Relaxed structures from a DFT study of SiH3SiH adsorbed on Si-terminated C49-TiSi2(021) (axes a < c < b)

They can include metastable forms and reference structures, such as a clean host or a free molecule. Learned potentials proposed many of the starting structures, and made any amorphous part.

A slab (H4Si62Ti30), relaxed in rev-vdW-DF2 with the first 50 atoms held:
96
Lattice="11.7086 0 0 -1.6479 11.592 0 0 0 25" pbc="T T F"
Si 1.822 2.099 6
Si 10.859 4.418 6
Si 8.188 6.736 6
Si 5.517 9.055 6
Si 2.845 11.373 6
Si 8.806 2.053 6.371
Si 6.135 4.371 6.371
Si 3.464 6.689 6.371
Si 0.793 9.008 6.371
Si 9.83 11.326 6.371
Ti 7.108 0.096 7.026
Ti 4.437 2.414 7.026
Ti 1.766 4.732 7.026
Ti -0.906 7.051 7.026
Ti 8.132 9.369 7.026
Ti 11.299 2.226 7.299
Ti 8.627 4.544 7.299
Ti 5.956 6.863 7.299
Ti 3.285 9.181 7.299
Ti 0.614 11.499 7.299
Si 9.6 0.269 7.954
Si 6.929 2.587 7.954
Si 4.258 4.906 7.954
Si 1.586 7.224 7.954
Si -1.085 9.543 7.954
Si 4.876 0.222 8.325
Si 2.205 2.541 8.325
Si -0.466 4.859 8.325
Si 8.571 7.177 8.325
Si 5.9 9.496 8.325
Si 0.732 0.844 9.162
Si 9.77 3.162 9.162
Si 7.098 5.481 9.162
Si 4.427 7.799 9.162
Si 1.756 10.117 9.162
Si 7.717 0.797 9.533
Si 5.045 3.115 9.533
Si 2.374 5.434 9.533
Si -0.297 7.752 9.533
Si 8.74 10.07 9.533
Ti 3.347 1.158 10.188
Ti 0.676 3.477 10.188
Ti 9.713 5.795 10.188
Ti 7.042 8.114 10.188
Ti 4.371 10.432 10.188
Ti 10.209 0.97 10.46
Ti 7.538 3.289 10.46
Ti 4.866 5.607 10.46
Ti 2.195 7.926 10.46
Ti -0.476 10.244 10.46
Si 5.845 1.337 11.135
Si 3.173 3.656 11.136
Si 0.502 5.975 11.134
Si 9.537 8.297 11.155
Si 6.872 10.61 11.155
Si 1.143 1.316 11.511
Si 10.177 3.628 11.495
Si 7.496 5.935 11.495
Si 4.821 8.257 11.495
Si 2.16 10.586 11.495
Si 8.714 1.92 12.328
Si 6.039 4.255 12.326
Si 3.363 6.577 12.326
Si 0.675 8.898 12.328
Si 9.736 11.218 12.34
Si 3.929 1.834 12.812
Si 1.263 4.148 12.812
Si 10.335 6.471 12.803
Si 7.613 8.772 12.798
Si 4.952 11.143 12.804
Ti 11.244 2.208 13.331
Ti 8.596 4.466 13.32
Ti 5.904 6.802 13.32
Ti 3.211 9.139 13.32
Ti 0.603 11.443 13.331
Ti 6.47 2.057 13.619
Ti 3.803 4.382 13.615
Ti 1.126 6.695 13.619
Ti 10.135 9.037 13.653
Ti 7.521 11.306 13.653
Si 8.42 6.874 14.312
Si 5.621 9.303 14.312
Si 4.806 0.134 14.359
Si 2.138 2.463 14.375
Si -0.543 4.777 14.359
Si 8.889 2.156 14.639
Si 6.25 4.487 14.641
Si 3.563 6.819 14.641
Si 0.884 9.104 14.64
Si 0.018 0.021 14.654
H 9.865 8.847 15.485
H 7.369 11.012 15.484
Si 8.567 9.872 15.725
Si 6.979 8.041 15.798
H 6.462 7.445 17.078
H 8.98 10.348 17.089

A slab (H4Si62Ti30), relaxed in rev-vdW-DF2 with the first 50 atoms held:
96
Lattice="11.7086 0 0 -1.6479 11.592 0 0 0 25" pbc="T T F"
Si 1.822 2.099 6
Si 10.859 4.418 6
Si 8.188 6.736 6
Si 5.517 9.055 6
Si 2.845 11.373 6
Si 8.806 2.053 6.371
Si 6.135 4.371 6.371
Si 3.464 6.689 6.371
Si 0.793 9.008 6.371
Si 9.83 11.326 6.371
Ti 7.108 0.096 7.026
Ti 4.437 2.414 7.026
Ti 1.766 4.732 7.026
Ti -0.906 7.051 7.026
Ti 8.132 9.369 7.026
Ti 11.299 2.226 7.299
Ti 8.627 4.544 7.299
Ti 5.956 6.863 7.299
Ti 3.285 9.181 7.299
Ti 0.614 11.499 7.299
Si 9.6 0.269 7.954
Si 6.929 2.587 7.954
Si 4.258 4.906 7.954
Si 1.586 7.224 7.954
Si -1.085 9.543 7.954
Si 4.876 0.222 8.325
Si 2.205 2.541 8.325
Si -0.466 4.859 8.325
Si 8.571 7.177 8.325
Si 5.9 9.496 8.325
Si 0.732 0.844 9.162
Si 9.77 3.162 9.162
Si 7.098 5.481 9.162
Si 4.427 7.799 9.162
Si 1.756 10.117 9.162
Si 7.717 0.797 9.533
Si 5.045 3.115 9.533
Si 2.374 5.434 9.533
Si -0.297 7.752 9.533
Si 8.74 10.07 9.533
Ti 3.347 1.158 10.188
Ti 0.676 3.477 10.188
Ti 9.713 5.795 10.188
Ti 7.042 8.114 10.188
Ti 4.371 10.432 10.188
Ti 10.209 0.97 10.46
Ti 7.538 3.289 10.46
Ti 4.866 5.607 10.46
Ti 2.195 7.926 10.46
Ti -0.476 10.244 10.46
Si 5.835 1.362 11.112
Si 3.169 3.652 11.13
Si 0.5 5.965 11.112
Si 9.543 8.296 11.122
Si 6.868 10.603 11.145
Si 1.158 1.329 11.516
Si 10.19 3.653 11.517
Si 7.51 5.965 11.519
Si 4.835 8.259 11.525
Si 2.182 10.6 11.517
Si 8.717 1.965 12.318
Si 6.039 4.277 12.324
Si 0.719 8.915 12.327
Si 9.759 11.224 12.318
Si 3.381 6.589 12.381
Si 3.922 1.818 12.803
Si 1.244 4.14 12.789
Si 10.289 6.462 12.758
Si 7.66 8.759 12.817
Si 4.909 11.156 12.755
Ti 11.255 2.179 13.334
Ti 8.574 4.499 13.343
Ti 0.577 11.44 13.343
Ti 5.934 6.801 13.414
Ti 3.258 9.134 13.373
Ti 1.066 6.68 13.539
Ti 6.458 2.059 13.605
Ti 3.771 4.336 13.577
Ti 10.181 8.995 13.604
Ti 7.534 11.379 13.584
Si 2.112 2.435 14.344
Si -0.57 4.779 14.336
Si 5.88 9.611 14.27
Si 4.784 0.151 14.368
Si 8.58 7.041 14.365
Si 8.89 2.166 14.631
Si 6.169 4.454 14.643
Si 9.936 11.422 14.631
Si 0.898 9.067 14.653
Si 3.3 6.652 14.753
H 6.09 6.944 15.331
Si 4.921 8.048 15.635
Si 5.224 8.3 17.947
H 6.632 8.714 18.205
H 4.277 9.352 18.412
H 4.931 7.005 18.628

A slab (H4Si62Ti30), relaxed in rev-vdW-DF2 with the first 50 atoms held:
96
Lattice="11.7086 0 0 -1.6479 11.592 0 0 0 25" pbc="T T F"
Si 1.822 2.099 6
Si 10.859 4.418 6
Si 8.188 6.736 6
Si 5.517 9.055 6
Si 2.845 11.373 6
Si 8.806 2.053 6.371
Si 6.135 4.371 6.371
Si 3.464 6.689 6.371
Si 0.793 9.008 6.371
Si 9.83 11.326 6.371
Ti 7.108 0.096 7.026
Ti 4.437 2.414 7.026
Ti 1.766 4.732 7.026
Ti -0.906 7.051 7.026
Ti 8.132 9.369 7.026
Ti 11.299 2.226 7.299
Ti 8.627 4.544 7.299
Ti 5.956 6.863 7.299
Ti 3.285 9.181 7.299
Ti 0.614 11.499 7.299
Si 9.6 0.269 7.954
Si 6.929 2.587 7.954
Si 4.258 4.906 7.954
Si 1.586 7.224 7.954
Si -1.085 9.543 7.954
Si 4.876 0.222 8.325
Si 2.205 2.541 8.325
Si -0.466 4.859 8.325
Si 8.571 7.177 8.325
Si 5.9 9.496 8.325
Si 0.732 0.844 9.162
Si 9.77 3.162 9.162
Si 7.098 5.481 9.162
Si 4.427 7.799 9.162
Si 1.756 10.117 9.162
Si 7.717 0.797 9.533
Si 5.045 3.115 9.533
Si 2.374 5.434 9.533
Si -0.297 7.752 9.533
Si 8.74 10.07 9.533
Ti 3.347 1.158 10.188
Ti 0.676 3.477 10.188
Ti 9.713 5.795 10.188
Ti 7.042 8.114 10.188
Ti 4.371 10.432 10.188
Ti 10.209 0.97 10.46
Ti 7.538 3.289 10.46
Ti 4.866 5.607 10.46
Ti 2.195 7.926 10.46
Ti -0.476 10.244 10.46
Si 5.844 1.339 11.13
Si 3.169 3.655 11.129
Si 0.513 5.973 11.125
Si 9.534 8.289 11.149
Si 6.865 10.622 11.123
Si 1.153 1.327 11.516
Si 10.194 3.635 11.506
Si 7.504 5.949 11.507
Si 4.84 8.287 11.511
Si 2.176 10.601 11.517
Si 8.714 1.945 12.311
Si 3.377 6.588 12.318
Si 0.711 8.904 12.321
Si 9.74 11.228 12.321
Si 6.059 4.288 12.392
Si 3.927 1.826 12.792
Si 1.246 4.138 12.809
Si 10.329 6.438 12.798
Si 7.589 8.815 12.801
Si 4.946 11.1 12.803
Ti 11.245 2.17 13.335
Ti 8.61 4.477 13.299
Ti 5.902 6.826 13.321
Ti 3.243 9.123 13.344
Ti 0.573 11.452 13.339
Ti 6.456 2.045 13.59
Ti 3.772 4.357 13.578
Ti 1.125 6.677 13.608
Ti 10.183 9.033 13.595
Ti 7.478 11.33 13.61
Si 8.538 7.149 14.265
Si 4.8 0.135 14.357
Si 2.125 2.445 14.353
Si -0.544 4.742 14.361
Si 5.787 9.432 14.363
Si 8.864 2.158 14.627
Si 3.559 6.752 14.638
Si 0.885 9.1 14.636
Si 9.912 11.427 14.635
Si 6.117 4.378 14.771
Si 7.354 6.02 15.95
H 6.471 6.957 16.729
H 9.166 3.66 17.137
Si 8.851 5.07 17.515
H 10.105 5.877 17.567
H 8.185 5.088 18.855

A slab (H4Si62Ti30), relaxed in rev-vdW-DF2 with the first 50 atoms held:
96
Lattice="11.7086 0 0 -1.6479 11.592 0 0 0 25" pbc="T T F"
Si 1.822 2.099 6
Si 10.859 4.418 6
Si 8.188 6.736 6
Si 5.517 9.055 6
Si 2.845 11.373 6
Si 8.806 2.053 6.371
Si 6.135 4.371 6.371
Si 3.464 6.689 6.371
Si 0.793 9.008 6.371
Si 9.83 11.326 6.371
Ti 7.108 0.096 7.026
Ti 4.437 2.414 7.026
Ti 1.766 4.732 7.026
Ti -0.906 7.051 7.026
Ti 8.132 9.369 7.026
Ti 11.299 2.226 7.299
Ti 8.627 4.544 7.299
Ti 5.956 6.863 7.299
Ti 3.285 9.181 7.299
Ti 0.614 11.499 7.299
Si 9.6 0.269 7.954
Si 6.929 2.587 7.954
Si 4.258 4.906 7.954
Si 1.586 7.224 7.954
Si -1.085 9.543 7.954
Si 4.876 0.222 8.325
Si 2.205 2.541 8.325
Si -0.466 4.859 8.325
Si 8.571 7.177 8.325
Si 5.9 9.496 8.325
Si 0.732 0.844 9.162
Si 9.77 3.162 9.162
Si 7.098 5.481 9.162
Si 4.427 7.799 9.162
Si 1.756 10.117 9.162
Si 7.717 0.797 9.533
Si 5.045 3.115 9.533
Si 2.374 5.434 9.533
Si -0.297 7.752 9.533
Si 8.74 10.07 9.533
Ti 3.347 1.158 10.188
Ti 0.676 3.477 10.188
Ti 9.713 5.795 10.188
Ti 7.042 8.114 10.188
Ti 4.371 10.432 10.188
Ti 10.209 0.97 10.46
Ti 7.538 3.289 10.46
Ti 4.866 5.607 10.46
Ti 2.195 7.926 10.46
Ti -0.476 10.244 10.46
Si 5.842 1.337 11.134
Si 3.169 3.655 11.139
Si 0.506 5.97 11.117
Si 9.536 8.294 11.149
Si 6.868 10.614 11.131
Si 1.137 1.305 11.512
Si 10.164 3.611 11.488
Si 7.499 5.951 11.507
Si 4.852 8.281 11.503
Si 2.16 10.595 11.51
Si 8.706 1.935 12.325
Si 6.026 4.256 12.318
Si 3.394 6.586 12.315
Si 0.681 8.909 12.338
Si 9.734 11.185 12.335
Si 3.924 1.823 12.808
Si 1.247 4.159 12.842
Si 10.322 6.451 12.796
Si 7.613 8.798 12.813
Si 4.952 11.105 12.803
Ti 11.255 2.162 13.337
Ti 8.559 4.482 13.314
Ti 5.897 6.811 13.336
Ti 3.261 9.132 13.313
Ti 0.56 11.442 13.356
Ti 6.46 2.049 13.609
Ti 3.779 4.367 13.609
Ti 1.166 6.712 13.57
Ti 7.482 11.334 13.614
Ti 10.155 8.975 13.711
Si 8.404 6.99 14.243
Si 4.805 0.134 14.365
Si 2.131 2.444 14.367
Si 11.026 4.651 14.355
Si 5.817 9.419 14.369
Si 8.89 2.155 14.643
Si 6.199 4.455 14.634
Si 3.544 6.801 14.636
Si 0.985 9.135 14.645
Si 9.925 11.452 14.64
H 10.006 9.091 15.633
Si 0.106 6.236 15.89
Si 10.255 7.858 16.564
H 0.725 5.633 17.119
H 8.932 7.523 17.18
H -0.667 8.65 17.585

A slab (H4Si62Ti30), relaxed in rev-vdW-DF2 with the first 50 atoms held:
96
Lattice="11.7086 0 0 -1.6479 11.592 0 0 0 25" pbc="T T F"
Si 1.822 2.099 6
Si 10.859 4.418 6
Si 8.188 6.736 6
Si 5.517 9.055 6
Si 2.845 11.373 6
Si 8.806 2.053 6.371
Si 6.135 4.371 6.371
Si 3.464 6.689 6.371
Si 0.793 9.008 6.371
Si 9.83 11.326 6.371
Ti 7.108 0.096 7.026
Ti 4.437 2.414 7.026
Ti 1.766 4.732 7.026
Ti -0.906 7.051 7.026
Ti 8.132 9.369 7.026
Ti 11.299 2.226 7.299
Ti 8.627 4.544 7.299
Ti 5.956 6.863 7.299
Ti 3.285 9.181 7.299
Ti 0.614 11.499 7.299
Si 9.6 0.269 7.954
Si 6.929 2.587 7.954
Si 4.258 4.906 7.954
Si 1.586 7.224 7.954
Si -1.085 9.543 7.954
Si 4.876 0.222 8.325
Si 2.205 2.541 8.325
Si -0.466 4.859 8.325
Si 8.571 7.177 8.325
Si 5.9 9.496 8.325
Si 0.732 0.844 9.162
Si 9.77 3.162 9.162
Si 7.098 5.481 9.162
Si 4.427 7.799 9.162
Si 1.756 10.117 9.162
Si 7.717 0.797 9.533
Si 5.045 3.115 9.533
Si 2.374 5.434 9.533
Si -0.297 7.752 9.533
Si 8.74 10.07 9.533
Ti 3.347 1.158 10.188
Ti 0.676 3.477 10.188
Ti 9.713 5.795 10.188
Ti 7.042 8.114 10.188
Ti 4.371 10.432 10.188
Ti 10.209 0.97 10.46
Ti 7.538 3.289 10.46
Ti 4.866 5.607 10.46
Ti 2.195 7.926 10.46
Ti -0.476 10.244 10.46
Si 5.84 1.35 11.126
Si 3.173 3.652 11.135
Si 0.5 5.973 11.131
Si 9.53 8.294 11.143
Si 6.886 10.601 11.111
Si 1.148 1.319 11.517
Si 10.184 3.64 11.514
Si 7.496 5.956 11.512
Si 4.822 8.241 11.495
Si 2.151 10.587 11.5
Si 8.715 1.952 12.34
Si 6.045 4.243 12.34
Si 3.364 6.564 12.328
Si 0.687 8.894 12.319
Si 9.741 11.223 12.336
Si 4.955 11.076 12.664
Si 3.937 1.83 12.84
Si 1.255 4.141 12.806
Si 10.291 6.465 12.807
Si 7.61 8.803 12.872
Ti 8.565 4.516 13.324
Ti 3.217 9.125 13.302
Ti 11.256 2.172 13.357
Ti 5.91 6.797 13.376
Ti 0.573 11.445 13.365
Ti 6.505 1.971 13.632
Ti 3.79 4.36 13.611
Ti 1.12 6.685 13.607
Ti 10.149 9.006 13.619
Ti 7.494 11.354 13.584
Si 4.818 0.039 14.296
Si 5.631 9.362 14.325
Si 2.124 2.452 14.37
Si -0.538 4.776 14.365
Si 8.497 7.075 14.368
Si 3.54 6.783 14.648
Si 0.868 9.088 14.637
Si 8.962 2.284 14.675
Si 6.205 4.436 14.655
Si 9.927 11.424 14.654
Si 5.735 11.571 15.425
H 7.375 11.352 15.464
Si 7.215 0.071 17.766
H 4.127 11.527 18.133
H 7.736 1.379 18.265
H 6.354 10.546 18.37
